Relaxed structures: R-3 CaPdF6(01-12) on Pnna BiNbO4(010)

1 cell of CaPdF6(01-12) on 1 of BiNbO4(010), with [2-1-10] along [001]; the film is strained by −0.4% and −1.6% in the plane and +0.4% along its normal. The learned potential PET-MAD placed the film on the substrate, for up to three pairs of terminations. DFT then relaxed up to 6 Å on each side of the interface, with the rest of the substrate held and the rest of the film rigid, and the same atoms of each slab alone.

The interface (8 Bi, 5 Ca, 30 F, 8 Nb, 32 O and 5 Pd atoms), relaxed in r2SCAN+rVV10:
88
Lattice="4.9798 0 0 0 5.6805 0 0 0 56" pbc="T T F"
Bi 3.579 4.158 6.619
O 4.368 2.336 7.194
O 0.292 5.044 7.338
O 2.464 0.698 8.397
O 2.586 3.715 8.414
Nb 3.707 1.892 8.963
Nb 1.115 4.854 9.077
O 4.965 0.695 9.746
O 0.068 3.488 9.718
O 2.889 2.359 10.733
O 2.036 5.189 10.834
Bi 1.369 1.42 11.927
Bi 3.611 4.26 11.927
O 2.907 0.469 13.081
O 2.073 3.31 13.081
O 0.025 2.041 14.175
O 4.955 4.881 14.175
Nb 3.735 0.859 14.845
Nb 1.245 3.699 14.845
O 2.465 2.041 15.515
O 2.515 4.881 15.515
O 4.563 0.469 16.609
O 0.417 3.31 16.609
Bi 1.121 1.42 17.764
Bi 3.859 4.26 17.764
O 4.563 2.371 18.918
O 0.417 5.211 18.918
O 2.465 0.799 20.012
O 2.515 3.639 20.012
Nb 3.735 1.981 20.682
Nb 1.245 4.821 20.682
O 0.025 0.799 21.351
O 4.955 3.639 21.351
O 2.907 2.371 22.446
O 2.073 5.211 22.446
Bi 1.369 1.42 23.6
Bi 3.611 4.26 23.6
O 2.946 0.475 24.663
O 2.102 3.301 24.773
O 4.979 4.956 25.723
O 4.919 2.174 25.762
Nb 3.864 0.825 26.444
Nb 1.258 3.773 26.556
O 2.406 1.971 27.092
O 2.491 4.992 27.11
O 4.72 0.577 28.128
O 0.594 3.319 28.296
Bi 1.391 1.504 28.929
F 4.339 1.966 30.649
F 0.722 5.678 31.859
F 1.537 2.635 31.968
Pd 4.916 1.665 32.425
F 3.304 0.744 32.883
F 4.157 3.345 32.956
Ca 2.277 4.496 33.002
F 0.503 1.286 34.245
F 0.948 4.139 34.702
F 3.359 4.839 35.441
F 2.633 2.193 35.654
Ca 4.427 0.997 36.296
Pd 1.907 3.842 36.331
F 0.366 2.928 37.006
F 1.245 5.512 36.959
F 2.754 3.515 38.021
F 3.552 0.7 38.421
F 0.962 1.292 39.436
F 0.081 4.388 39.482
Pd 4.398 0.386 40.109
Ca 1.907 3.228 40.111
F 3.735 2.065 40.736
F 2.856 5.161 40.783
F 0.264 0.067 41.798
F 1.062 2.934 42.198
F 3.452 3.525 43.213
F 2.57 0.941 43.258
Pd 1.908 2.619 43.886
Ca 4.397 5.461 43.887
F 1.258 4.303 44.517
F 0.375 1.706 44.568
F 2.797 2.302 45.551
F 3.663 5.189 46.019
F 1.079 0.057 47.106
F 0.18 3.125 47.079
Ca 2.068 1.993 47.603
Pd 4.509 4.807 47.731
F 3.847 0.815 48.383
F 2.955 3.883 48.358
F 0.379 4.436 49.362

The strained slab of R-3 CaPdF6(01-12) alone (5 Ca, 30 F and 5 Pd atoms), relaxed in r2SCAN+rVV10:
40
Lattice="4.9798 0 0 0 5.6805 0 0 0 32" pbc="T T F"
F 3.444 2.018 6.766
F 4.974 5.644 7.725
F 0.864 2.57 7.768
Pd 4.296 1.639 8.389
Ca 1.762 4.457 8.504
F 2.752 0.698 9.013
F 3.632 3.312 9.046
F 0.173 1.238 10.093
F 1.03 4.136 10.568
F 2.559 2.14 11.614
F 3.442 4.734 11.561
Ca 4.412 0.989 12.201
Pd 1.908 3.823 12.238
F 0.371 2.919 12.901
F 1.25 5.503 12.854
F 2.759 3.506 13.916
F 3.557 0.692 14.316
F 0.967 1.283 15.331
F 0.086 4.379 15.376
Pd 4.403 0.377 16.004
Ca 1.913 3.219 16.005
F 3.74 2.056 16.63
F 2.861 5.152 16.677
F 0.269 0.058 17.692
F 1.067 2.925 18.092
F 3.457 3.516 19.107
F 2.575 0.932 19.153
Pd 1.913 2.611 19.78
Ca 4.402 5.452 19.782
F 1.263 4.295 20.411
F 0.38 1.697 20.462
F 2.802 2.293 21.445
F 3.668 5.18 21.913
F 1.084 0.049 23.001
F 0.185 3.116 22.973
Ca 2.073 1.984 23.497
Pd 4.514 4.798 23.625
F 3.852 0.806 24.277
F 2.96 3.874 24.253
F 0.384 4.427 25.257
